Relaxed point defects in Mg3TeSe2 (Cc)

Each is one defect in a periodic cell, named by the atoms that it adds and removes. Nearby atoms may have rearranged, and its site needn't be the most stable one. Unless it was free, the lattice is the bulk crystal's, which may come from another functional.

Ti in place of one Mg atom (Mg23Se16Te8Ti, charge +2), loosely relaxed in r2SCAN+rVV10:
48
Lattice="-6.1921 6.4696 7.0344 -6.1921 -6.4696 7.0344 8.7307 6.4696 7.0316" pbc="T T T"
Mg -1.225 -1.034 3.603
Mg -1.021 3.056 3.622
Se -2.363 1.069 4.49
Se 1.377 3.302 4.463
Ti -6.174 -5.394 7.039
Mg -2.249 -3.013 6.992
Mg -5.953 3.322 7.004
Mg -2.429 1.051 7.078
Mg 1.457 3.4 7.061
Mg -2.256 5.139 7.111
Mg -5.977 -1.145 7.166
Mg 5.096 5.274 7.169
Se 7.682 5.532 7.928
Se -3.576 -1.08 7.991
Te 0.199 1.112 7.979
Se -3.591 3.164 7.978
Se 3.875 3.178 7.989
Se 0.118 5.418 7.959
Mg 3.991 3.174 10.55
Mg -0.001 5.413 10.529
Mg 0.208 9.546 10.539
Mg -3.68 -1.056 10.568
Mg -3.493 3.074 10.561
Mg -7.195 1.23 10.686
Mg 0.132 1.221 10.716
Mg 3.926 7.681 10.748
Mg -3.556 7.686 10.781
Te -8.526 -1.103 11.411
Te -1.066 -1.129 11.479
Se -4.787 1.067 11.491
Se -8.54 3.282 11.462
Se -1.097 3.303 11.494
Te -4.809 5.337 11.455
Te 2.604 5.346 11.472
Se -1.115 7.541 11.451
Se 2.608 9.756 11.486
Se 2.659 1.067 11.626
Mg -1.1 3.356 14.046
Mg -1.218 7.537 14.033
Mg -4.935 1.063 14.056
Mg -4.763 5.223 14.221
Te -9.881 1.097 14.921
Te -2.329 1.114 15.033
Se 1.463 3.059 14.97
Se -6.093 3.156 14.994
Se -2.316 5.406 15.004
Te 1.391 7.604 14.973
Mg -2.4 5.321 17.563

Ti in place of one Mg atom (Mg23Se16Te8Ti, atomic moments summing to 1.6 μB), loosely relaxed in r2SCAN+rVV10:
48
Lattice="-6.1921 6.4696 7.0344 -6.1921 -6.4696 7.0344 8.7307 6.4696 7.0316" pbc="T T T"
Mg -1.241 -1.08 3.515
Ti -1.018 3.061 3.509
Se -2.379 1.037 4.469
Se 1.411 3.295 4.472
Mg -2.476 1.066 7.05
Mg -6.008 3.383 7.047
Mg 1.465 3.385 7.06
Mg -6.02 -1.204 7.181
Mg -2.285 5.246 7.189
Mg 5.172 5.254 7.188
Se -3.585 -1.072 7.975
Te 0.146 1.119 7.95
Se -3.601 3.184 7.976
Se 3.871 3.184 7.976
Se 0.151 5.407 7.972
Se 7.609 5.404 7.969
Mg 0.029 5.406 10.548
Mg -3.691 -1.046 10.553
Mg -3.507 3.101 10.559
Mg 3.955 3.099 10.56
Mg 0.224 9.568 10.557
Mg -7.251 1.228 10.708
Mg 0.214 1.222 10.702
Mg -3.505 7.684 10.697
Mg 3.92 7.695 10.707
Te -8.546 -1.111 11.47
Te -1.082 -1.109 11.472
Se -4.813 1.082 11.489
Se 2.654 1.07 11.475
Se -8.565 3.287 11.498
Se -1.098 3.291 11.479
Te -4.819 5.361 11.47
Te 2.638 5.357 11.464
Se -1.073 7.542 11.487
Se 2.627 9.767 11.494
Mg 2.539 1.057 14.049
Mg -4.928 1.07 14.067
Mg -8.464 3.381 14.081
Mg -1.021 3.384 14.061
Mg -1.201 7.54 14.064
Mg -4.753 5.254 14.222
Te -9.772 1.112 14.976
Te -2.317 1.118 14.987
Se -6.056 3.184 15.007
Se 1.401 3.18 14.957
Se -2.315 5.406 15
Te 1.411 7.593 14.985
Mg -2.43 5.403 17.579

Ti in place of one Mg atom (Mg23Se16Te8Ti, charge -2, atomic moments summing to 1.6 μB), loosely relaxed in r2SCAN+rVV10:
48
Lattice="-6.1921 6.4696 7.0344 -6.1921 -6.4696 7.0344 8.7307 6.4696 7.0316" pbc="T T T"
Mg -1.272 -0.985 3.513
Se -2.206 1.292 4.292
Se 1.477 3.178 4.697
Mg -2.345 1.177 6.853
Mg -6.015 3.344 7.023
Mg 5.173 5.238 7.112
Mg 1.524 3.352 7.199
Mg -2.321 5.309 7.26
Ti -5.928 -1.392 7.597
Se -3.321 -0.952 7.821
Se -3.593 3.189 7.945
Se 7.608 5.359 7.944
Te 0.173 1.105 8.02
Se 0.139 5.383 8.046
Se 3.934 3.19 8.076
Mg -4.4 -1.173 10.205
Mg -6.884 -2.893 10.258
Mg -3.531 3.042 10.526
Mg -7.181 1.088 10.638
Mg 0.15 5.39 10.633
Mg 0.168 9.624 10.595
Mg 4.008 3.104 10.654
Mg 0.133 1.116 10.775
Mg -3.495 7.678 10.779
Mg 4.022 7.673 10.757
Te -1.294 -1.142 11.427
Se 2.627 1.044 11.448
Se -8.464 3.257 11.437
Se -1.125 3.28 11.434
Te -4.82 5.326 11.441
Se -1.039 7.514 11.504
Se 2.613 9.744 11.464
Te -8.628 -1.084 11.56
Se -4.791 1.076 11.553
Te 2.733 5.348 11.65
Mg 2.533 1 14.022
Mg -1.149 3.31 14.006
Mg -8.391 3.423 14.01
Mg -4.95 1.034 14.099
Mg -1.188 7.55 14.088
Mg -4.771 5.261 14.199
Se 1.215 2.997 14.826
Te -2.365 1.043 15.036
Te -9.789 1.208 15.032
Se -6.022 3.171 15.029
Se -2.327 5.391 14.983
Te 1.409 7.581 14.953
Mg -2.439 5.385 17.574

Ti in place of one Mg atom (Mg23Se16Te8Ti, charge -4, atomic moments summing to 1.5 μB), loosely relaxed in r2SCAN+rVV10:
48
Lattice="-6.1921 6.4696 7.0344 -6.1921 -6.4696 7.0344 8.7307 6.4696 7.0316" pbc="T T T"
Mg -0.865 -0.43 3.246
Mg 1.897 1.282 3.223
Se -2.372 1.294 4.393
Se 1.459 3.183 4.866
Mg -2.346 1.134 6.928
Mg -6.01 3.321 6.976
Mg -2.155 5.168 7.009
Mg 5.164 5.216 7.125
Mg 1.571 3.357 7.338
Mg -6.055 -5.294 7.677
Mg -5.979 -1.459 7.763
Se -3.346 -0.988 7.808
Se -3.581 3.201 7.917
Se 3.977 3.166 8.141
Se 0.174 5.364 8.108
Te 0.172 1.128 8.152
Ti -6.772 -3.455 10.113
Mg -4.421 -1.348 10.256
Mg -3.539 2.975 10.506
Mg 0.099 9.583 10.619
Mg -7.32 1.284 10.674
Mg 4.038 3.13 10.749
Mg 0.031 5.448 10.71
Mg 3.899 7.624 10.779
Mg 0.283 1.105 10.945
Te -8.399 -1.222 11.301
Se -8.396 3.536 11.317
Te -1.316 -1.123 11.44
Se -1.15 3.23 11.431
Se -1.233 7.55 11.442
Se 2.589 9.767 11.427
Se -4.876 1.012 11.481
Te -4.689 5.242 11.542
Se 2.748 1.07 11.668
Te 2.635 5.333 11.711
Mg -8.284 3.516 13.875
Mg -1.343 3.355 13.993
Mg -1.188 7.564 13.998
Mg -5.021 1.018 14.056
Mg -4.754 5.327 14.272
Te -9.409 1.126 14.698
Se 1.018 3.106 14.669
Se 1.418 11.803 14.83
Te 1.421 7.563 14.934
Te -2.433 1.014 15.03
Se -5.97 3.208 15.039
Se -2.338 5.471 15.061
Mg -2.344 5.45 17.683

Ti in place of one Mg atom (Mg23Se16Te8Ti, charge -3, atomic moments summing to 1.9 μB), loosely relaxed in r2SCAN+rVV10:
48
Lattice="-6.1921 6.4696 7.0344 -6.1921 -6.4696 7.0344 8.7307 6.4696 7.0316" pbc="T T T"
Mg 1.842 1.216 3.233
Mg -0.891 -0.483 3.277
Se -2.389 1.23 4.474
Se 1.495 3.244 4.75
Mg -2.452 1.069 7.004
Mg -6.009 3.334 6.983
Mg -2.154 5.136 7.011
Mg 1.53 3.326 7.248
Mg 5.121 5.222 7.153
Mg -6.042 -1.309 7.453
Mg -6.092 -5.357 7.674
Se -3.506 -1.081 7.914
Se -3.595 3.186 7.945
Te 0.125 1.097 8.089
Se 3.926 3.16 8.11
Se 0.189 5.358 8.061
Ti -6.839 -3.553 10.163
Mg -3.997 -1.206 10.467
Mg -3.511 3.009 10.53
Mg 0.112 9.553 10.62
Mg -7.342 1.274 10.725
Mg 4.027 3.126 10.721
Mg 0.008 5.468 10.653
Mg 3.92 7.691 10.748
Mg 0.324 1.158 10.877
Te -8.39 -1.254 11.307
Te -1.24 -1.091 11.442
Se -1.11 3.248 11.424
Se -8.421 3.53 11.363
Se -1.233 7.549 11.444
Se 2.588 9.785 11.44
Se -4.871 1.038 11.482
Te -4.698 5.225 11.582
Te 2.637 5.385 11.604
Se 2.753 1.077 11.662
Mg -8.343 3.451 13.921
Mg -1.243 3.398 13.987
Mg -1.207 7.559 13.993
Mg -4.995 1.035 14.068
Mg -4.738 5.286 14.301
Te -9.457 1.072 14.723
Se 1.143 3.178 14.669
Se 1.37 11.776 14.846
Te -2.387 1.079 15.006
Se -6.012 3.197 15.049
Te 1.405 7.589 14.973
Se -2.322 5.463 15.07
Mg -2.335 5.457 17.684

Ti in place of one Mg atom (Mg23Se16Te8Ti, charge -1, atomic moments summing to 2 μB), loosely relaxed in r2SCAN+rVV10:
48
Lattice="-6.1921 6.4696 7.0344 -6.1921 -6.4696 7.0344 8.7307 6.4696 7.0316" pbc="T T T"
Mg -1.255 -1.009 3.509
Se -2.263 1.208 4.356
Se 1.504 3.209 4.619
Mg -2.413 1.112 6.93
Mg -6.007 3.371 7.021
Mg 5.163 5.24 7.145
Mg 1.489 3.374 7.153
Mg -2.302 5.277 7.184
Mg -6.022 -1.274 7.495
Se -3.494 -1.008 7.902
Se -3.596 3.183 7.938
Se 7.602 5.382 7.948
Te 0.155 1.1 7.977
Se 3.895 3.187 8.044
Se 0.133 5.396 8.019
Ti -6.991 -3.179 10.354
Mg -3.999 -1.132 10.443
Mg -3.511 3.067 10.519
Mg 3.947 3.135 10.63
Mg 0.11 5.395 10.603
Mg 0.194 9.6 10.583
Mg 0.175 1.149 10.729
Mg -7.251 1.239 10.699
Mg -3.48 7.651 10.733
Mg 3.976 7.684 10.736
Te -1.234 -1.125 11.436
Se 2.646 1.046 11.441
Se -1.107 3.272 11.433
Te -8.531 -1.069 11.483
Se -4.821 1.092 11.51
Se -8.546 3.327 11.493
Te -4.819 5.326 11.452
Se -1.045 7.524 11.505
Se 2.626 9.767 11.47
Te 2.683 5.385 11.632
Mg 2.528 1.021 14.009
Mg -1.106 3.334 14.007
Mg -4.953 1.046 14.08
Mg -8.453 3.403 14.071
Mg -1.212 7.541 14.083
Mg -4.766 5.244 14.211
Se 1.294 3.093 14.795
Te -9.793 1.146 14.999
Te -2.355 1.072 15.012
Se -6.056 3.172 15.023
Se -2.326 5.388 14.983
Te 1.395 7.618 14.979
Mg -2.385 5.393 17.575

Ti in place of one Mg atom (Mg23Se16Te8Ti, charge +1, atomic moments summing to 0.9 μB), loosely relaxed in r2SCAN+rVV10:
48
Lattice="-6.1921 6.4696 7.0344 -6.1921 -6.4696 7.0344 8.7307 6.4696 7.0316" pbc="T T T"
Mg -1.215 -1.082 3.498
Mg -1.038 3.098 3.586
Se -2.346 1.052 4.424
Se 1.37 3.28 4.462
Mg -2.44 1.123 6.992
Mg -5.993 3.376 7.036
Mg 1.466 3.363 7.053
Ti -5.985 -1.279 7.21
Mg -2.274 5.244 7.216
Mg 5.165 5.234 7.16
Se -3.593 -1.068 7.911
Te 0.142 1.103 7.946
Se -3.605 3.175 7.979
Se 3.882 3.167 7.983
Se 0.173 5.39 7.995
Se 7.601 5.378 7.953
Mg 0.21 9.562 10.543
Mg -3.723 -1.072 10.573
Mg 3.975 3.041 10.556
Mg -3.499 3.09 10.565
Mg 0.006 5.404 10.562
Mg -7.234 1.181 10.73
Mg 0.196 1.211 10.696
Mg -3.513 7.682 10.712
Mg 3.95 7.729 10.708
Te -1.109 -1.119 11.439
Se -8.541 3.267 11.449
Te -8.559 -1.123 11.493
Se -4.803 1.067 11.49
Se 2.63 1.063 11.489
Se -1.09 3.284 11.493
Te 2.678 5.341 11.525
Te -4.807 5.351 11.466
Se -1.073 7.539 11.491
Se 2.609 9.753 11.499
Mg -8.437 3.315 14.024
Mg 2.544 1.025 14.052
Mg -4.923 1.057 14.072
Mg -1.076 3.38 14.062
Mg -1.233 7.513 14.053
Mg -4.759 5.241 14.214
Te -9.785 1.114 14.991
Te -2.306 1.092 15.003
Se -6.061 3.171 14.997
Se 1.39 3.219 15.004
Se -2.327 5.398 15.025
Te 1.434 7.485 14.974
Mg -2.447 5.395 17.602

Ti in place of one Mg atom (Mg23Se16Te8Ti, charge +2), relaxed in HSE06:
48
Lattice="-6.1921 6.4696 7.0344 -6.1921 -6.4696 7.0344 8.7307 6.4696 7.0316" pbc="T T T"
Mg -1.18 -1.07 3.492
Mg -1.011 3.13 3.616
Se -2.325 1.065 4.408
Se 1.383 3.271 4.478
Mg -6.142 -5.454 7.013
Mg -2.431 1.147 6.971
Mg -5.949 3.437 7.025
Mg 1.459 3.348 7.071
Mg 5.164 5.246 7.147
Ti -6.008 -1.204 7.153
Mg -2.256 5.249 7.208
Se -3.712 -1.077 7.886
Te 0.127 1.089 7.947
Se 7.602 5.396 7.947
Se -3.59 3.179 7.981
Se 3.891 3.178 8.005
Se 0.191 5.398 7.999
Mg -0.058 5.406 10.547
Mg 0.196 9.581 10.538
Mg -3.739 -1.07 10.617
Mg 3.998 2.999 10.565
Mg -3.491 3.106 10.571
Mg 0.184 1.201 10.687
Mg -3.501 7.68 10.714
Mg 3.989 7.791 10.697
Mg -7.226 1.164 10.783
Te -1.124 -1.113 11.434
Se -8.528 3.275 11.429
Te -8.571 -1.12 11.484
Se -4.798 1.082 11.494
Se 2.617 1.069 11.493
Se -1.079 3.279 11.502
Te -4.789 5.36 11.465
Se -1.06 7.55 11.507
Se 2.595 9.752 11.508
Te 2.667 5.362 11.586
Mg -8.439 3.283 14.005
Mg -4.914 1.077 14.083
Mg -1.084 3.398 14.058
Mg -1.289 7.506 14.05
Mg -4.762 5.245 14.205
Te 1.484 7.441 14.934
Te -9.767 1.107 14.999
Te -2.29 1.103 15.013
Se -6.075 3.185 14.994
Se 1.485 3.328 14.959
Se -2.329 5.396 15.041
Mg -2.46 5.397 17.615

Ti in place of one Mg atom (Mg23Se16Te8Ti, charge +1, atomic moments summing to 0.9 μB), loosely relaxed in HSE06:
48
Lattice="-6.1921 6.4696 7.0344 -6.1921 -6.4696 7.0344 8.7307 6.4696 7.0316" pbc="T T T"
Mg -1.214 -1.082 3.501
Mg -1.041 3.107 3.576
Se -2.341 1.057 4.428
Se 1.368 3.279 4.459
Mg -6.182 -5.447 7.022
Mg -2.446 1.11 6.998
Mg -5.993 3.367 7.038
Mg 1.461 3.36 7.054
Ti -6.009 -1.241 7.183
Mg -2.279 5.249 7.211
Mg 5.167 5.237 7.161
Se -3.632 -1.075 7.92
Te 0.139 1.102 7.945
Se -3.602 3.174 7.977
Se 3.882 3.165 7.983
Se 0.168 5.391 7.994
Se 7.605 5.375 7.954
Mg 0.208 9.566 10.547
Mg -3.711 -1.073 10.58
Mg -3.503 3.096 10.565
Mg 3.973 3.051 10.561
Mg 0.01 5.398 10.565
Mg -7.236 1.174 10.721
Mg 0.197 1.209 10.691
Mg -3.515 7.678 10.706
Mg 3.953 7.718 10.709
Te -1.1 -1.116 11.446
Te -8.562 -1.121 11.494
Se -4.805 1.066 11.488
Se 2.633 1.064 11.488
Se -8.539 3.263 11.455
Se -1.092 3.28 11.497
Te 2.662 5.344 11.55
Te -4.809 5.354 11.464
Se -1.073 7.536 11.493
Se 2.612 9.745 11.498
Mg -8.448 3.319 14.034
Mg -4.921 1.057 14.073
Mg -1.062 3.377 14.068
Mg -1.22 7.508 14.059
Mg -4.762 5.245 14.21
Te -9.785 1.112 14.991
Te -2.307 1.092 15.003
Se -6.064 3.172 14.997
Se 1.423 3.23 14.987
Se -2.327 5.394 15.021
Te 1.46 7.479 14.955
Mg -2.442 5.391 17.602

Ti in place of one Mg atom (Mg23Se16Te8Ti, atomic moments summing to 1.7 μB), loosely relaxed in HSE06:
48
Lattice="-6.1921 6.4696 7.0344 -6.1921 -6.4696 7.0344 8.7307 6.4696 7.0316" pbc="T T T"
Mg -1.233 -1.07 3.518
Mg -1.052 3.086 3.539
Se -2.354 1.061 4.46
Se 1.364 3.292 4.453
Mg -2.447 1.075 7.038
Mg -6.008 3.37 7.046
Mg 1.459 3.376 7.042
Ti -6.015 -1.23 7.193
Mg 5.178 5.247 7.188
Mg -2.292 5.253 7.182
Se -3.541 -1.066 7.98
Te 0.161 1.114 7.952
Se -3.595 3.181 7.972
Se 3.867 3.178 7.969
Se 0.145 5.398 7.964
Se 7.617 5.393 7.971
Mg 0.036 5.403 10.545
Mg -3.681 -1.065 10.56
Mg -3.506 3.097 10.56
Mg 3.958 3.098 10.556
Mg 0.227 9.566 10.562
Mg -7.249 1.22 10.696
Mg 0.216 1.221 10.701
Mg -3.519 7.692 10.696
Mg 3.94 7.684 10.701
Te -8.541 -1.111 11.466
Te -1.073 -1.108 11.475
Se -4.81 1.068 11.484
Se 2.657 1.069 11.484
Se -8.556 3.286 11.495
Se -1.095 3.289 11.488
Te -4.812 5.361 11.465
Te 2.644 5.354 11.468
Se -1.08 7.538 11.482
Se 2.639 9.757 11.49
Mg -4.922 1.061 14.066
Mg 2.534 1.051 14.064
Mg -8.45 3.369 14.079
Mg -1.02 3.36 14.075
Mg -1.193 7.537 14.063
Mg -4.746 5.251 14.216
Te -9.776 1.115 14.981
Te -2.317 1.102 14.986
Se 1.381 3.143 15.019
Se -6.045 3.177 15.008
Se -2.306 5.398 14.999
Te 1.418 7.579 14.978
Mg -2.423 5.401 17.58

Ti in place of one Mg atom (Mg23Se16Te8Ti, charge -1, atomic moments summing to 2 μB), relaxed in HSE06:
48
Lattice="-6.1921 6.4696 7.0344 -6.1921 -6.4696 7.0344 8.7307 6.4696 7.0316" pbc="T T T"
Mg -1.264 -1.023 3.509
Se -2.286 1.188 4.367
Se 1.404 3.218 4.555
Mg -2.366 1.141 6.928
Mg -6.015 3.355 7.027
Mg 1.495 3.384 7.11
Mg 5.168 5.242 7.127
Mg -2.3 5.277 7.214
Ti -5.904 -1.303 7.543
Se -3.323 -1.019 7.866
Se 7.603 5.372 7.949
Te 0.191 1.124 7.985
Se -3.591 3.182 7.952
Se 3.892 3.192 8.024
Se 0.143 5.394 8.019
Mg -4.063 -1.112 10.333
Mg -7.101 -3.187 10.428
Mg -3.511 3.079 10.541
Mg -7.213 1.172 10.64
Mg 3.953 3.129 10.619
Mg 0.125 5.398 10.618
Mg 0.177 9.627 10.588
Mg 0.152 1.148 10.742
Mg -3.503 7.671 10.712
Mg 3.954 7.65 10.757
Te -1.278 -1.118 11.428
Se -8.52 3.273 11.444
Te -4.826 5.344 11.449
Te -8.564 -1.091 11.5
Se -4.811 1.09 11.519
Se 2.628 1.052 11.458
Se -1.106 3.282 11.468
Se -1.065 7.535 11.485
Se 2.619 9.757 11.47
Te 2.685 5.347 11.67
Mg 2.522 1.018 14.034
Mg -8.386 3.363 14.011
Mg -4.922 1.042 14.086
Mg -1.078 3.327 14.052
Mg -1.195 7.55 14.07
Mg -4.757 5.257 14.205
Se 1.301 3.054 14.937
Te -2.337 1.061 15.028
Te -9.784 1.158 14.985
Se -6.016 3.168 15.022
Se -2.316 5.396 14.986
Te 1.409 7.59 14.959
Mg -2.427 5.395 17.571

Ti in place of one Mg atom (Mg23Se16Te8Ti, charge -2, atomic moments summing to 1.6 μB), loosely relaxed in HSE06:
48
Lattice="-6.1921 6.4696 7.0344 -6.1921 -6.4696 7.0344 8.7307 6.4696 7.0316" pbc="T T T"
Mg -1.281 -0.977 3.531
Se -2.208 1.308 4.289
Se 1.483 3.176 4.708
Mg -2.341 1.167 6.844
Mg -6.022 3.343 7.024
Mg 5.187 5.236 7.104
Mg 1.524 3.355 7.209
Mg -2.335 5.31 7.257
Ti -5.925 -1.382 7.576
Se -3.328 -0.956 7.81
Se -3.595 3.177 7.943
Te 0.173 1.108 8.027
Se 0.124 5.387 8.043
Se 7.618 5.366 7.964
Se 3.939 3.191 8.074
Mg -6.866 -2.865 10.239
Mg -4.419 -1.176 10.197
Mg -3.532 3.049 10.53
Mg -7.18 1.081 10.623
Mg 0.164 5.385 10.636
Mg 0.171 9.639 10.61
Mg 4 3.133 10.659
Mg 0.135 1.102 10.781
Mg 4.027 7.641 10.757
Mg -3.496 7.676 10.776
Te -1.319 -1.139 11.425
Se 2.635 1.059 11.448
Se -8.466 3.251 11.44
Se -1.118 3.274 11.428
Te -4.829 5.329 11.441
Se -1.034 7.513 11.496
Se 2.63 9.718 11.463
Te -8.626 -1.09 11.555
Se -4.791 1.077 11.552
Te 2.721 5.354 11.701
Mg 2.529 1.005 14.024
Mg -1.148 3.303 14.002
Mg -8.395 3.419 14.012
Mg -4.943 1.035 14.102
Mg -1.184 7.551 14.082
Mg -4.775 5.262 14.201
Se 1.216 3.009 14.812
Te 1.425 7.556 14.926
Te -2.357 1.038 15.03
Te -9.794 1.211 15.032
Se -6.026 3.17 15.04
Se -2.326 5.39 14.986
Mg -2.448 5.382 17.582

Ti in place of one Mg atom (Mg23Se16Te8Ti, charge -4, atomic moments summing to 1.6 μB), relaxed in HSE06:
48
Lattice="-6.1921 6.4696 7.0344 -6.1921 -6.4696 7.0344 8.7307 6.4696 7.0316" pbc="T T T"
Mg -1.214 -1.064 3.375
Mg -0.919 3.105 3.814
Se -2.265 1.047 4.514
Se 1.492 3.248 4.638
Mg -3.479 -3.086 6.621
Mg -5.928 -4.8 6.751
Mg -6.115 3.377 7.05
Mg -2.537 0.996 7.078
Mg 1.541 3.372 7.245
Mg -2.141 5.225 7.31
Mg 5.176 5.275 7.3
Te 0.14 1.014 7.852
Se -3.654 3.182 7.865
Se 7.665 5.528 7.853
Se -3.791 -0.984 8.024
Se 3.932 3.152 8.139
Se 0.251 5.372 8.131
Se -7.305 -3.402 8.38
Mg -3.646 2.978 10.441
Mg 4.206 7.973 10.408
Mg 0.278 9.476 10.481
Mg -3.691 -1.112 10.561
Mg 0.056 1.079 10.606
Mg -7.233 1.161 10.586
Mg -3.482 7.615 10.793
Mg 3.838 3.148 10.998
Te 2.909 5.717 11.073
Se -1.272 3.125 11.219
Se 2.499 0.929 11.295
Se -8.457 3.264 11.35
Mg 0.243 5.259 11.44
Te -1.094 -1.261 11.527
Se -4.859 0.979 11.541
Te -4.831 5.28 11.483
Se 2.681 9.76 11.473
Te -8.565 -1.094 11.561
Se -1.061 7.549 11.554
Ti 2.496 4.822 13.734
Mg -0.504 3.756 13.802
Mg -1.121 7.529 14.135
Mg -4.844 1.032 14.188
Mg -4.756 5.081 14.262
Te -2.104 1.348 14.705
Te 1.528 7.424 14.875
Se -6.098 3.087 15.003
Se -2.307 5.382 14.966
Te -9.696 0.993 15.117
Mg -2.423 5.373 17.51

Ti in place of one Mg atom (Mg23Se16Te8Ti, charge -3, atomic moments summing to 1.9 μB), loosely relaxed in HSE06:
48
Lattice="-6.1921 6.4696 7.0344 -6.1921 -6.4696 7.0344 8.7307 6.4696 7.0316" pbc="T T T"
Mg -1.178 -1.066 3.378
Mg -0.99 3.052 3.766
Se -2.338 0.995 4.511
Se 1.431 3.27 4.608
Mg -3.375 -3.121 6.655
Mg -5.861 -4.875 6.781
Mg -2.512 0.979 7.081
Mg -6.096 3.344 7.083
Mg 1.592 3.346 7.204
Mg -2.241 5.185 7.206
Mg 5.227 5.267 7.297
Te 0.15 1.06 7.9
Se -3.628 3.142 7.932
Se 7.711 5.517 7.859
Se 0.196 5.382 7.961
Se -3.713 -1.016 8.056
Te -3.45 7.439 8.115
Se 3.951 3.185 8.163
Mg -3.55 3.053 10.518
Mg 4.06 7.823 10.508
Mg 0.275 9.53 10.514
Mg -3.691 -1.092 10.588
Mg 0.12 1.117 10.65
Mg -7.196 1.192 10.569
Mg 0.013 5.424 10.583
Mg -3.493 7.657 10.819
Mg 3.852 3.159 11.086
Te 2.64 5.618 11.191
Se 2.549 0.918 11.312
Se -1.128 3.246 11.35
Se -8.438 3.274 11.34
Te -1.096 -1.201 11.54
Te -8.539 -1.093 11.494
Se -4.811 1.039 11.532
Te -4.811 5.317 11.52
Se 2.678 9.75 11.502
Se -1.062 7.565 11.57
Mg -0.641 3.65 13.916
Ti 2.624 4.771 13.859
Mg -4.866 1.121 14.149
Mg -1.1 7.577 14.173
Mg -4.764 5.119 14.29
Te -2.153 1.285 14.788
Te 1.552 7.377 14.871
Se -6.123 3.132 15.031
Se -2.287 5.406 14.951
Se 1.38 2.987 15.344
Mg -2.409 5.344 17.509
